Relaxed point defects in GaGeSbO6 (P42nm)

Each is one defect in a periodic cell, named by the atoms that it adds and removes. Nearby atoms may have rearranged, and its site needn't be the most stable one. Unless it was free, the lattice is the bulk crystal's, which may come from another functional.

One interstitial Ga atom (Ga11Ge10O60Sb10, charge +3), loosely relaxed in r2SCAN:
91
Lattice="0 4.5373 8.9506 9.0746 -4.5373 0 4.5373 9.0746 0" pbc="T T T"
O 3.531 0.791 1.355
O 5.556 8.286 1.356
Sb 6.812 -2.268 1.501
O 5.427 -0.846 1.544
O 9.936 -0.785 1.522
O 8.169 0.872 1.535
Sb 11.321 2.207 1.496
Sb 6.843 2.336 1.502
Sb 2.259 2.418 1.516
O 5.444 3.734 1.52
O 9.992 3.668 1.53
O 3.64 5.344 1.521
O 8.234 5.332 1.519
O 12.741 5.386 1.539
Sb 6.833 6.662 1.526
O 1.364 1.385 2.935
O 5.813 1.401 2.922
O 3.272 7.678 2.921
O 7.723 7.7 2.938
O 7.758 -1.371 2.968
Ge 4.517 -0.005 2.96
Ge 9.044 0.026 2.98
O 10.402 1.371 3.002
O 3.248 3.151 2.995
O 7.753 3.175 3.006
Ge 4.543 4.538 2.976
Ge 9.122 4.52 2.975
O 5.834 5.928 3
O 10.43 5.904 2.97
Ge 4.573 9.082 2.956
O 3.645 0.842 4.4
O 8.175 0.856 4.426
Ga 11.356 2.282 4.446
O 0.911 3.688 4.413
O 5.422 3.688 4.421
O 9.985 3.689 4.427
O 3.627 5.385 4.422
O 8.181 5.412 4.382
O 12.749 5.393 4.391
O 5.457 8.236 4.387
O 9.988 8.213 4.375
Ga 2.279 2.263 4.463
Ga 6.785 2.263 4.461
Ga 6.806 6.814 4.48
Ga 11.38 6.809 4.46
Sb 9.104 0.009 5.944
Sb 9.036 4.571 5.931
Sb 9.127 9.042 5.926
Sb 4.546 9.079 5.935
O 5.922 1.425 5.992
O 10.487 1.434 6.026
O 3.143 3.106 6.028
O 7.688 3.122 5.989
Sb 4.524 4.539 5.95
O 5.875 5.986 6.024
O 10.464 5.959 5.964
O 3.19 7.641 5.972
O 12.291 7.634 6.02
O 7.705 7.659 5.973
O 5.91 10.509 5.979
O 8.138 0.905 7.419
Ge 6.816 2.274 7.418
O 5.486 3.639 7.425
O 9.97 3.706 7.434
O 8.115 5.461 7.431
Ge 11.326 6.75 7.415
Ge 6.837 6.867 7.424
Ge 2.225 6.993 7.386
O 5.491 8.21 7.431
O 10.049 8.156 7.426
O 3.601 9.946 7.432
O 8.194 9.907 7.43
Ge 6.868 11.158 7.394
O 1.018 3.708 7.551
O 3.535 5.373 7.553
Ga 2.276 4.538 8.832
O 3.266 2.995 8.887
O 7.669 3.149 8.892
Ga 4.906 4.563 8.942
Ga 9.018 4.591 8.936
O 10.434 5.927 8.881
O 1.286 6.082 8.886
O 5.954 6.052 8.888
O 12.207 7.567 8.883
O 3.148 7.693 8.868
O 7.729 7.69 8.885
Ga 9.146 9.026 8.931
Ga 4.545 9.078 8.926
Ga 13.26 9.053 8.935
O 5.944 10.461 8.875
O 10.497 10.467 8.887

One interstitial Ga atom (Ga11Ge10O60Sb10, charge +1), loosely relaxed in r2SCAN:
91
Lattice="0 4.5373 8.9506 9.0746 -4.5373 0 4.5373 9.0746 0" pbc="T T T"
Ga 0.719 2.021 1.424
Sb 6.737 -2.327 1.471
O 5.432 -0.922 1.526
O 9.826 -0.703 1.503
O 3.813 0.726 1.522
O 8.127 0.909 1.517
Sb 11.297 2.232 1.465
Sb 6.761 2.268 1.48
Sb 3.151 2.546 1.475
O 5.171 3.537 1.516
O 9.918 3.646 1.51
O 3.635 5.356 1.532
O 8.215 5.393 1.51
O 12.803 5.411 1.488
Sb 6.858 6.825 1.471
O 5.403 8.172 1.51
O 7.744 -1.435 2.936
O 7.653 3.218 2.948
O 5.924 5.889 2.934
O 3.164 7.691 2.932
Ge 4.592 -0.078 3.003
Ge 9 0.063 2.963
O 5.861 1.368 2.993
O 10.399 1.362 2.974
Ge 9.049 4.507 2.959
O 10.429 5.825 2.968
O 7.744 7.685 2.987
Ge 4.547 8.924 3.036
O 1.227 1.261 3.056
Ge 4.567 4.661 3.073
O 3.351 3.278 3.286
O 3.649 0.817 4.39
O 8.146 0.874 4.398
O 9.915 3.64 4.398
O 0.846 3.671 4.365
O 12.675 5.3 4.423
O 8.192 5.384 4.415
O 9.988 8.164 4.42
Ga 2.213 2.237 4.452
Ga 6.773 2.291 4.475
Ga 11.314 2.274 4.463
O 5.52 3.781 4.472
O 3.706 5.513 4.478
Ga 11.364 6.741 4.453
Ga 6.83 6.768 4.493
O 5.401 8.097 4.453
Sb 9.056 -0.023 5.916
Sb 9.071 9.062 5.945
O 5.91 1.406 5.984
O 10.442 1.387 5.964
O 3.155 3.102 5.986
O 7.698 3.086 6.006
Sb 4.533 4.535 5.996
Sb 9.066 4.513 5.96
O 5.929 5.949 6.03
O 10.451 5.926 5.984
O 7.705 7.639 5.992
O 3.098 7.659 5.976
O 12.196 7.65 5.956
Sb 4.519 9.039 5.959
O 5.937 10.445 5.967
O 8.102 0.813 7.413
Ge 6.827 2.215 7.428
O 0.914 3.54 7.368
O 8.119 5.444 7.436
Ge 2.223 6.785 7.407
Ge 6.791 6.824 7.434
Ge 11.318 6.806 7.401
O 9.984 8.15 7.437
O 5.534 8.237 7.424
O 8.152 9.958 7.44
O 3.639 10.058 7.399
Ge 6.833 11.309 7.397
O 5.494 3.596 7.454
O 9.972 3.629 7.459
O 3.588 5.402 7.468
O 3.31 7.75 8.581
O 1.284 5.859 8.745
Ga 4.563 13.428 8.834
O 3.16 3.118 8.858
O 7.715 3.054 8.903
Ga 4.588 4.454 8.912
Ga 9.001 4.625 8.912
O 10.45 5.932 8.856
O 5.893 5.95 8.875
O 12.201 7.639 8.887
O 7.636 7.696 8.901
Ga 9.061 9.045 8.927
Ga 4.565 9.212 8.855
O 10.459 10.421 8.868
O 5.957 10.483 8.9

One interstitial Ga atom (Ga11Ge10O60Sb10, charge +2, atomic moments summing to 0.9 μB), loosely relaxed in r2SCAN:
91
Lattice="0 4.5373 8.9506 9.0746 -4.5373 0 4.5373 9.0746 0" pbc="T T T"
O 7.754 -1.532 0.068
O 1.336 1.497 0.075
Ga 9.077 -2.285 1.376
Sb 6.454 -2.399 1.48
O 5.379 -0.838 1.514
O 10.091 -0.75 1.5
O 3.716 0.804 1.515
O 8.191 0.845 1.516
Sb 6.759 2.242 1.472
Sb 11.356 2.253 1.474
Sb 2.641 2.365 1.481
O 5.357 3.643 1.517
O 9.983 3.688 1.519
O 12.616 5.247 1.501
O 3.65 5.355 1.523
O 8.278 5.399 1.513
Sb 6.871 6.799 1.472
O 5.443 8.196 1.517
O 7.824 -1.507 2.793
O 1.268 1.474 2.792
O 7.71 3.137 2.947
O 5.918 5.903 2.948
Ge 4.547 -0.019 3.001
Ge 9.083 0.117 2.992
O 5.867 1.344 2.977
O 10.421 1.392 2.98
Ge 9.035 4.45 2.985
Ge 4.593 4.59 2.992
O 3.217 7.653 2.979
O 7.764 7.692 2.978
Ge 4.556 8.93 2.995
O 3.273 3.199 3.079
O 10.358 5.837 3.08
O 3.623 0.833 4.399
O 8.151 0.843 4.413
O 9.943 3.614 4.413
O 0.865 3.677 4.377
O 5.472 3.706 4.423
O 8.154 5.331 4.418
O 3.677 5.418 4.425
O 12.778 5.378 4.375
O 5.48 8.206 4.418
O 10.013 8.197 4.395
Ga 2.24 2.265 4.464
Ga 6.781 2.269 4.466
Ga 2.284 6.793 4.479
Ga 6.838 6.77 4.469
Ga 11.399 6.774 4.46
Sb 9.084 4.509 5.948
Sb 9.085 9.047 5.945
Sb 9.082 -0.011 5.953
O 5.936 1.386 5.984
O 10.457 1.414 6.002
O 3.178 3.099 5.981
O 7.718 3.068 6.002
Sb 4.548 4.529 5.962
O 10.492 5.906 5.979
O 5.901 5.972 5.998
O 7.714 7.62 5.981
O 12.24 7.643 5.974
O 3.138 7.678 5.989
Sb 4.553 9.068 5.96
O 5.927 10.497 5.973
Ge 6.837 2.221 7.41
O 0.987 3.621 7.419
O 8.109 5.417 7.417
Ge 2.255 6.823 7.416
Ge 6.79 6.809 7.418
Ge 11.349 6.782 7.408
O 10.009 8.128 7.427
O 5.507 8.2 7.441
O 8.134 9.924 7.431
O 3.634 9.991 7.437
Ge 6.855 11.313 7.415
O 8.186 0.867 7.483
O 5.523 3.628 7.452
O 9.975 3.625 7.484
O 3.567 5.422 7.455
O 3.237 7.694 8.788
O 10.394 10.424 8.785
O 3.193 3.118 8.867
Ga 4.547 4.524 8.892
Ga 9.053 4.692 8.888
O 5.905 5.926 8.868
O 10.464 5.96 8.873
O 7.682 7.626 8.891
O 12.241 7.614 8.868
Ga 9.044 8.979 8.909
Ga 4.595 9.14 8.918
O 5.959 10.492 8.889
Ga 4.577 13.421 8.891

One interstitial Sb atom (Ga10Ge10O60Sb11, charge +5), loosely relaxed in r2SCAN:
91
Lattice="0 4.5373 8.9506 9.0746 -4.5373 0 4.5373 9.0746 0" pbc="T T T"
O 7.929 -1.585 0.119
O 5.645 1.545 0.128
Sb 9.531 -2.353 1.424
Sb 4.037 2.322 1.427
Sb 6.629 -2.342 1.476
O 5.459 -0.838 1.526
O 10.11 -0.573 1.526
O 3.474 0.539 1.528
O 8.127 0.802 1.524
Sb 6.949 2.299 1.474
Sb 11.307 2.284 1.479
O 5.41 3.742 1.498
O 9.951 3.721 1.517
O 8.171 5.321 1.512
O 12.706 5.293 1.49
O 3.641 5.422 1.534
Sb 6.817 6.759 1.457
O 5.404 8.153 1.516
O 7.975 -1.558 2.775
O 5.61 1.524 2.785
O 1.241 1.305 2.937
Ge 4.49 -0.185 3.003
Ge 9.095 0.152 3.002
O 10.359 1.475 2.995
O 7.73 3.141 3.007
O 3.277 3.201 2.954
Ge 9.057 4.518 2.994
O 5.872 5.915 2.966
O 10.38 5.899 3.012
O 7.764 7.563 2.978
O 3.173 7.66 2.983
Ge 4.549 8.856 3.041
Ge 4.492 4.728 3.068
O 3.624 0.79 4.351
O 8.067 0.824 4.372
Ga 2.261 2.251 4.39
O 0.9 3.716 4.352
O 9.954 3.697 4.432
O 5.432 3.765 4.425
O 8.142 5.33 4.433
O 12.698 5.298 4.394
O 10.055 8.222 4.375
Ga 6.734 2.33 4.483
Ga 11.3 2.306 4.522
O 3.59 5.435 4.485
Ga 6.813 6.733 4.488
Ga 11.371 6.714 4.492
O 5.446 8.135 4.452
Sb 9.057 -0.013 5.914
O 3.191 3.067 5.948
O 12.227 7.628 5.946
Sb 9.071 9.057 5.924
O 5.924 10.465 5.92
O 5.882 1.432 5.954
O 10.408 1.43 6.022
O 7.72 3.052 6.011
Sb 4.515 4.53 6.001
Sb 9.052 4.516 5.986
O 5.861 5.98 6.034
O 10.395 5.965 6.003
O 7.71 7.62 5.97
Sb 4.529 9.053 5.956
O 3.133 7.643 6.05
O 8.114 0.801 7.444
Ge 6.836 2.172 7.382
O 0.965 3.579 7.352
Ge 11.302 6.833 7.396
Ge 6.76 6.871 7.382
O 10.019 8.208 7.423
O 8.123 9.916 7.417
O 3.556 10.008 7.387
Ge 6.827 11.282 7.358
O 5.571 3.64 7.467
O 9.991 3.654 7.512
O 3.564 5.382 7.513
O 8.006 5.395 7.468
Ge 2.242 6.791 7.462
O 5.468 8.228 7.471
O 3.174 3.018 8.848
O 7.7 7.616 8.837
O 10.425 10.495 8.832
Ga 4.582 13.339 8.83
Ga 4.521 4.33 8.892
Ga 9.064 4.715 8.887
O 1.308 5.877 8.882
O 10.41 6.027 8.87
O 12.216 7.613 8.87
O 3.188 7.702 8.888
Ga 9.062 9.057 8.905
Ga 4.478 9.313 8.856
O 5.911 10.508 8.851

One interstitial Sb atom (Ga10Ge10O60Sb11, charge +3), loosely relaxed in r2SCAN:
91
Lattice="0 4.5373 8.9506 9.0746 -4.5373 0 4.5373 9.0746 0" pbc="T T T"
Ga 9.151 4.314 0.004
O 8.299 5.58 1.4
Sb 6.94 -2.201 1.536
O 5.331 -0.978 1.461
O 9.867 -0.791 1.486
O 8.228 0.96 1.529
Sb 2.106 2.345 1.542
Sb 11.365 2.282 1.483
Sb 6.865 2.371 1.531
O 5.358 3.646 1.512
O 3.653 5.394 1.484
O 12.785 5.443 1.517
Sb 6.65 6.764 1.534
O 5.354 8.222 1.54
O 9.952 3.695 1.562
O 3.533 0.988 1.828
O 5.915 1.325 2.922
Ge 4.466 4.519 2.937
O 7.737 -1.26 3.013
Ge 4.513 -0.032 3.03
Ge 9.081 0.09 2.975
O 1.257 1.405 3.026
O 10.438 1.385 2.965
O 3.073 3.262 2.98
O 7.713 3.331 2.978
Ge 9.12 4.643 2.966
O 5.865 5.827 3.01
O 10.483 5.943 2.963
O 3.178 7.74 2.966
O 7.662 7.724 2.961
Ge 4.507 9.086 2.994
O 8.185 0.937 4.393
Ga 6.799 2.291 4.435
Ga 11.324 2.297 4.448
O 5.357 3.605 4.363
O 0.864 3.713 4.413
O 9.948 3.734 4.384
O 3.65 5.424 4.374
O 12.715 5.433 4.417
O 8.234 5.518 4.394
O 5.371 8.187 4.422
O 9.937 8.216 4.437
O 3.677 0.919 4.456
Ga 2.251 2.289 4.478
Ga 6.788 6.835 4.483
Ga 11.348 6.836 4.486
Sb 9.04 0.034 5.922
O 10.343 1.506 5.946
O 7.686 3.224 5.944
Sb 4.527 4.506 5.868
Sb 9.095 4.615 5.923
Sb 4.481 9.063 5.95
O 6.013 1.418 5.997
O 3.089 3.128 6.027
O 5.963 5.901 6.008
O 10.502 5.975 6.005
O 12.206 7.701 6.002
O 3.009 7.778 5.968
O 7.654 7.794 5.996
Sb 9.107 9.154 5.978
O 5.914 10.437 5.984
O 3.464 5.586 7.104
Ge 6.979 2.315 7.366
O 5.422 3.522 7.419
O 0.852 3.649 7.424
O 8.184 5.544 7.41
Ge 11.373 6.814 7.44
Ge 2.113 6.893 7.367
Ge 6.859 6.89 7.385
O 5.402 8.12 7.428
O 10.006 8.177 7.426
Ge 6.609 11.34 7.401
O 8.196 0.954 7.452
O 9.941 3.698 7.476
O 3.605 9.978 7.467
O 8.266 10.153 7.556
Ga 4.565 2.472 8.819
Ga 9.061 0.006 8.941
O 2.899 3.191 8.891
O 7.68 3.212 8.871
Ga 9.025 4.667 8.923
Sb 4.294 5.237 8.93
O 1.409 5.921 8.885
O 6.112 6.023 8.88
O 10.452 6.001 8.888
O 3.227 7.485 8.899
O 12.204 7.72 8.887
O 7.661 7.773 8.881
Ga 4.509 9.044 8.926
O 5.869 10.431 8.881
O 10.573 10.453 8.9

One interstitial Sb atom (Ga10Ge10O60Sb11, charge +4, atomic moments summing to 0.9 μB), loosely relaxed in r2SCAN:
91
Lattice="0 4.5373 8.9506 9.0746 -4.5373 0 4.5373 9.0746 0" pbc="T T T"
Ga 9.148 4.115 0.004
O 5.292 -0.935 1.381
O 8.285 5.559 1.362
Sb 6.961 -2.203 1.523
O 9.844 -0.792 1.494
O 8.2 0.97 1.52
Sb 11.394 2.286 1.492
Sb 2.13 2.375 1.492
O 5.363 3.671 1.51
O 3.695 5.428 1.494
O 12.808 5.456 1.521
Sb 6.642 6.784 1.548
O 5.353 8.224 1.529
O 3.613 0.978 1.648
Sb 6.813 2.352 1.554
O 9.957 3.685 1.582
Ge 4.475 4.529 2.944
O 10.449 5.978 2.938
O 7.674 7.747 2.949
O 7.7 -1.226 3.008
Ge 4.497 -0.005 3.039
Ge 9.071 0.11 2.969
O 5.893 1.323 2.953
O 1.331 1.377 2.979
O 10.443 1.39 2.963
O 3.109 3.241 2.954
O 7.7 3.332 2.975
Ge 9.118 4.633 2.977
O 5.878 5.835 3.025
O 3.18 7.763 2.977
Ge 4.526 9.1 2.989
O 3.665 0.93 4.437
O 8.2 0.97 4.41
Ga 2.239 2.302 4.444
O 5.35 3.614 4.376
O 0.859 3.711 4.388
O 9.937 3.736 4.405
O 3.634 5.434 4.384
O 12.726 5.45 4.402
O 8.231 5.526 4.39
O 5.382 8.196 4.414
O 9.931 8.224 4.429
Ga 6.803 2.314 4.46
Ga 11.312 2.319 4.455
Ga 6.791 6.846 4.485
Ga 11.348 6.845 4.483
Sb 9.072 0.038 5.914
Sb 4.502 4.524 5.871
Sb 9.078 4.637 5.937
Sb 4.484 9.07 5.939
O 5.96 1.477 6.042
O 10.442 1.456 5.982
O 3.082 3.141 6.017
O 7.635 3.262 5.976
O 5.942 5.899 6.007
O 10.511 5.975 6.004
O 3.058 7.732 5.99
O 12.21 7.725 5.993
O 7.646 7.783 5.995
Sb 9.095 9.146 5.965
O 5.91 10.449 5.95
O 3.561 5.554 7.319
O 8.233 0.962 7.439
Ge 7.011 2.291 7.393
O 0.866 3.656 7.432
O 8.155 5.558 7.43
Ge 11.399 6.819 7.43
Ge 2.141 6.919 7.412
Ge 6.806 6.877 7.374
O 5.412 8.148 7.43
O 10.009 8.165 7.404
Ge 6.589 11.351 7.36
O 9.918 3.696 7.462
O 3.635 10.011 7.454
O 8.201 10.092 7.533
O 5.301 3.579 7.555
Ga 9.032 11.238 8.815
Ga 9.069 0.016 8.939
O 7.664 3.241 8.866
O 3.013 3.265 8.907
Ga 9.047 4.682 8.926
Sb 4.413 4.9 8.943
O 1.414 5.926 8.88
O 5.979 6.005 8.893
O 10.455 6.028 8.891
O 3.134 7.643 8.885
O 7.594 7.713 8.884
O 12.205 7.739 8.886
Ga 4.506 9.055 8.921
O 10.631 10.409 8.89
O 5.903 10.484 8.87

One interstitial Ge atom (Ga10Ge11O60Sb10, charge +4), loosely relaxed in r2SCAN:
91
Lattice="0 4.5373 8.9506 9.0746 -4.5373 0 4.5373 9.0746 0" pbc="T T T"
O 3.468 0.767 1.28
O 5.62 8.314 1.282
Sb 6.812 -2.269 1.505
O 5.415 -0.85 1.548
O 9.922 -0.783 1.513
O 8.156 0.871 1.538
Sb 11.317 2.195 1.498
Sb 6.845 2.346 1.504
Sb 2.253 2.448 1.52
O 10.006 3.67 1.536
O 5.455 3.751 1.52
O 3.628 5.326 1.521
O 8.25 5.333 1.513
O 12.752 5.389 1.544
Sb 6.838 6.636 1.533
O 1.366 1.387 2.927
O 5.789 1.403 2.908
O 3.297 7.675 2.908
O 7.718 7.702 2.932
O 7.76 -1.375 2.971
Ge 4.532 -0.032 2.984
Ge 9.036 0.029 2.978
O 10.399 1.372 3.005
O 3.265 3.131 2.994
O 7.755 3.176 3.008
Ge 4.542 4.538 2.975
Ge 9.13 4.518 2.979
O 5.813 5.949 3.001
O 10.434 5.905 2.975
Ge 4.557 9.109 2.98
O 3.642 0.828 4.402
O 8.166 0.855 4.423
O 0.915 3.694 4.414
O 5.428 3.691 4.414
O 9.991 3.693 4.432
O 3.616 5.373 4.422
O 8.174 5.414 4.378
O 12.742 5.396 4.404
Ga 2.285 6.821 4.441
O 9.999 8.207 4.387
O 5.463 8.251 4.385
Ga 2.28 2.259 4.461
Ga 6.782 2.263 4.459
Ga 6.798 6.817 4.486
Ga 11.386 6.81 4.469
Sb 9.103 0.021 5.937
Sb 4.525 4.526 5.94
Sb 9.028 4.576 5.929
Sb 9.134 9.037 5.933
Sb 4.548 9.078 5.942
O 5.92 1.427 5.991
O 10.486 1.441 6.026
O 3.147 3.095 6.029
O 7.687 3.12 5.988
O 5.847 5.996 6.035
O 10.463 5.959 5.967
O 3.207 7.625 5.97
O 12.315 7.629 6.036
O 7.704 7.66 5.974
O 5.897 10.523 5.979
O 8.144 0.908 7.418
Ge 6.817 2.274 7.416
O 5.482 3.637 7.42
O 9.954 3.707 7.439
O 8.099 5.46 7.427
Ge 11.325 6.739 7.417
Ge 6.839 6.875 7.426
Ge 2.213 7.022 7.371
O 5.502 8.224 7.435
O 10.064 8.156 7.426
O 3.593 9.932 7.435
O 8.207 9.906 7.441
Ge 6.877 11.132 7.382
O 1.07 3.744 7.589
O 3.482 5.334 7.586
Ge 2.277 4.539 8.848
O 3.26 3.025 8.88
O 7.657 3.157 8.894
Ga 4.958 4.563 8.94
Ga 8.999 4.608 8.934
O 10.425 5.929 8.882
O 1.294 6.054 8.879
O 5.938 6.078 8.889
O 12.223 7.538 8.886
O 3.137 7.69 8.86
O 7.738 7.688 8.886
Ga 9.164 9.009 8.934
Ga 4.545 9.078 8.926
Ga 13.207 9.051 8.935
O 5.955 10.465 8.871
O 10.508 10.461 8.888

One interstitial Ge atom (Ga10Ge11O60Sb10, charge +2), loosely relaxed in r2SCAN:
91
Lattice="0 4.5373 8.9506 9.0746 -4.5373 0 4.5373 9.0746 0" pbc="T T T"
Sb 6.765 -2.298 1.466
O 5.426 -0.929 1.529
O 9.764 -0.818 1.506
O 3.804 0.72 1.526
O 8.165 0.885 1.513
Ge 0.953 1.957 1.456
Sb 6.805 2.245 1.475
Sb 11.267 2.209 1.461
Sb 3.328 2.579 1.471
O 5.177 3.518 1.507
O 9.891 3.619 1.508
O 3.639 5.348 1.53
O 8.232 5.415 1.508
O 12.923 5.513 1.489
Sb 6.868 6.837 1.472
O 5.388 8.177 1.511
O 7.64 3.228 2.942
Ge 9.054 4.515 2.949
O 10.469 5.806 2.946
O 5.929 5.891 2.928
O 3.133 7.692 2.917
O 7.707 -1.404 2.96
Ge 4.598 -0.084 3.007
Ge 8.983 0.028 2.981
O 10.402 1.309 2.968
O 5.865 1.364 2.977
O 7.732 7.705 2.991
Ge 4.521 8.895 3.044
O 1.241 1.232 3.082
Ge 4.562 4.703 3.096
O 3.308 3.323 3.256
O 3.666 0.844 4.386
O 8.153 0.879 4.401
O 0.829 3.64 4.374
O 9.9 3.628 4.386
O 12.689 5.308 4.411
O 8.201 5.395 4.4
O 5.383 8.08 4.449
O 9.968 8.156 4.427
Ga 2.245 2.244 4.476
Ga 6.769 2.293 4.47
Ga 11.287 2.272 4.461
O 5.489 3.778 4.464
O 3.701 5.542 4.487
Ga 11.351 6.742 4.456
Ga 6.834 6.769 4.494
Sb 9.047 -0.03 5.921
Sb 9.055 4.511 5.949
O 5.911 1.401 5.981
O 10.448 1.37 5.969
O 3.142 3.13 5.991
O 7.679 3.093 5.997
Sb 4.528 4.55 6.004
O 5.931 5.95 6.031
O 10.457 5.904 5.981
O 3.08 7.682 5.975
O 7.683 7.66 5.993
O 12.173 7.656 5.959
Sb 4.521 9.043 5.956
Sb 9.066 9.065 5.95
O 5.954 10.435 5.969
O 8.105 0.822 7.418
Ge 6.815 2.216 7.42
O 0.895 3.532 7.383
O 5.474 3.591 7.448
O 9.948 3.602 7.448
O 8.123 5.454 7.427
Ge 2.229 6.795 7.391
Ge 6.788 6.827 7.432
Ge 11.299 6.799 7.398
O 9.968 8.137 7.442
O 5.502 8.222 7.435
O 8.162 9.977 7.446
O 3.646 10.079 7.391
Ge 6.831 11.317 7.402
O 3.595 5.436 7.482
O 3.255 7.797 8.61
O 1.261 5.852 8.745
Ga 4.568 9.256 8.838
Ga 4.512 13.418 8.834
O 3.15 3.142 8.861
O 7.679 3.093 8.878
Ga 4.601 4.446 8.915
Ga 8.985 4.581 8.889
O 5.899 5.939 8.886
O 10.447 5.887 8.855
O 12.169 7.634 8.897
O 7.632 7.7 8.898
Ga 9.064 9.053 8.929
O 10.49 10.407 8.883
O 5.969 10.485 8.904

One interstitial Ge atom (Ga10Ge11O60Sb10, charge +3, atomic moments summing to 0.9 μB), loosely relaxed in r2SCAN:
91
Lattice="0 4.5373 8.9506 9.0746 -4.5373 0 4.5373 9.0746 0" pbc="T T T"
O 3.473 0.765 1.285
O 5.615 8.313 1.287
Sb 6.811 -2.27 1.505
O 5.421 -0.85 1.55
O 9.921 -0.778 1.511
O 8.153 0.871 1.534
Sb 11.32 2.197 1.497
Sb 6.843 2.346 1.504
Sb 2.255 2.45 1.522
O 10.008 3.669 1.534
O 5.457 3.753 1.52
O 3.627 5.325 1.52
O 8.25 5.326 1.515
O 12.745 5.388 1.545
Sb 6.836 6.632 1.537
O 1.365 1.387 2.933
O 5.79 1.405 2.912
O 3.296 7.673 2.91
O 7.722 7.699 2.939
O 7.761 -1.375 2.973
Ge 4.529 -0.029 2.984
Ge 9.035 0.028 2.976
O 10.394 1.373 3.002
O 3.27 3.136 3
O 7.76 3.175 3.008
Ge 4.542 4.538 2.977
Ge 9.132 4.517 2.98
O 5.812 5.942 3.012
O 10.429 5.904 2.98
Ge 4.562 9.106 2.978
O 3.641 0.831 4.406
O 8.161 0.855 4.42
O 0.916 3.69 4.403
O 5.432 3.691 4.414
O 9.993 3.691 4.431
O 3.613 5.375 4.418
O 8.171 5.412 4.379
O 12.738 5.394 4.402
Ga 2.285 6.819 4.438
O 5.466 8.248 4.388
O 10.001 8.208 4.388
Ga 2.279 2.259 4.462
Ga 6.782 2.263 4.458
Ga 6.801 6.818 4.487
Ga 11.385 6.809 4.468
Sb 9.104 0.018 5.934
Sb 4.524 4.528 5.94
Sb 9.028 4.575 5.929
Sb 9.133 9.04 5.934
Sb 4.548 9.078 5.94
O 5.919 1.429 5.99
O 10.485 1.445 6.021
O 3.148 3.093 6.025
O 7.69 3.119 5.984
O 5.852 5.999 6.034
O 10.458 5.96 5.967
O 3.208 7.628 5.964
O 12.309 7.626 6.031
O 7.709 7.659 5.976
O 5.893 10.523 5.978
O 8.137 0.91 7.416
Ge 6.817 2.275 7.417
O 5.491 3.637 7.422
O 9.958 3.709 7.438
O 8.098 5.46 7.427
Ge 11.326 6.74 7.416
Ge 6.837 6.874 7.426
Ge 2.217 7.018 7.369
O 5.504 8.224 7.435
O 10.065 8.156 7.428
O 3.59 9.933 7.434
O 8.204 9.906 7.443
Ge 6.873 11.137 7.383
O 1.074 3.742 7.591
O 3.481 5.339 7.59
O 3.266 3.024 8.881
O 7.662 3.157 8.891
Ge 2.276 4.539 8.854
Ga 4.952 4.558 8.942
Ga 9 4.606 8.932
O 10.424 5.93 8.88
O 1.286 6.055 8.878
O 5.936 6.075 8.89
O 12.226 7.543 8.883
O 3.142 7.695 8.855
O 7.74 7.687 8.885
Ga 9.163 9.011 8.934
Ga 4.545 9.078 8.925
Ga 13.213 9.059 8.934
O 5.949 10.461 8.869
O 10.502 10.46 8.888

O in place of one Ga atom (Ga9Ge10O61Sb10, charge +1, atomic moments summing to 1.8 μB), loosely relaxed in r2SCAN:
90
Lattice="0 4.5373 8.9506 9.0746 -4.5373 0 4.5373 9.0746 0" pbc="T T T"
Ga 4.551 4.542 0.005
O 8.733 -4.175 0.292
Sb 6.689 -2.152 1.442
O 12.784 5.372 1.392
O 5.345 -0.798 1.509
O 9.939 -0.849 1.52
O 3.638 0.878 1.533
O 8.2 0.855 1.524
Sb 2.25 2.275 1.494
Sb 6.8 2.264 1.483
Sb 11.366 2.269 1.481
O 5.399 3.663 1.522
O 9.956 3.668 1.514
O 3.679 5.396 1.528
O 8.229 5.401 1.517
Sb 6.815 6.797 1.495
O 5.483 8.165 1.661
O 7.742 -1.404 2.923
Ge 9.085 4.515 2.95
O 10.487 5.869 2.924
Ge 4.505 0.027 2.983
Ge 9.085 0.012 2.967
O 1.306 1.36 2.974
O 5.877 1.357 2.974
O 10.436 1.369 2.969
O 3.171 3.182 2.978
O 7.726 3.177 2.967
Ge 4.543 4.532 2.968
O 5.924 5.848 2.992
O 7.768 7.692 2.993
O 3.202 7.751 2.964
Ge 4.68 8.936 3.061
O 3.635 0.864 4.421
O 8.193 0.854 4.41
O 0.866 3.67 4.409
O 5.398 3.662 4.409
O 9.961 3.667 4.406
O 3.662 5.421 4.408
O 8.243 5.414 4.394
O 12.78 5.365 4.394
Ga 11.376 6.782 4.444
O 9.971 8.208 4.401
Ga 2.255 2.285 4.472
Ga 6.81 2.263 4.456
Ga 11.342 2.27 4.461
Ga 6.845 6.765 4.477
O 5.464 8.149 4.512
Sb 4.534 4.546 5.949
Sb 9.077 -0.005 5.984
O 5.886 1.443 5.971
O 10.467 1.402 6.002
O 3.154 3.122 5.991
O 7.64 3.183 5.971
Sb 9.081 4.544 5.951
O 5.957 5.922 6.008
O 10.498 5.938 5.981
O 7.695 7.649 6.008
O 12.243 7.64 5.991
O 3.126 7.674 5.997
Sb 4.533 9.07 5.995
Sb 9.078 9.063 5.952
O 5.946 10.461 6.002
O 8.034 0.974 7.307
Ge 6.754 2.319 7.407
O 0.962 3.57 7.387
O 9.981 3.63 7.442
O 3.6 5.466 7.432
Ge 2.25 6.819 7.431
Ge 6.813 6.798 7.446
Ge 11.345 6.816 7.43
O 10.006 8.168 7.437
O 8.163 9.974 7.449
Ge 6.832 11.325 7.441
O 5.426 3.646 7.46
O 8.172 5.453 7.451
O 5.455 8.152 7.468
O 3.616 9.982 7.47
O 3.143 3.14 8.886
O 7.667 3.151 8.876
Ga 9.075 4.544 8.938
Ga 4.471 4.591 8.927
O 5.924 5.934 8.889
O 10.479 5.939 8.883
O 1.377 5.965 8.888
O 3.131 7.67 8.887
O 7.686 7.668 8.892
O 12.211 7.675 8.881
Ga 9.078 9.055 8.934
O 5.944 10.466 8.889
O 10.453 10.49 8.88
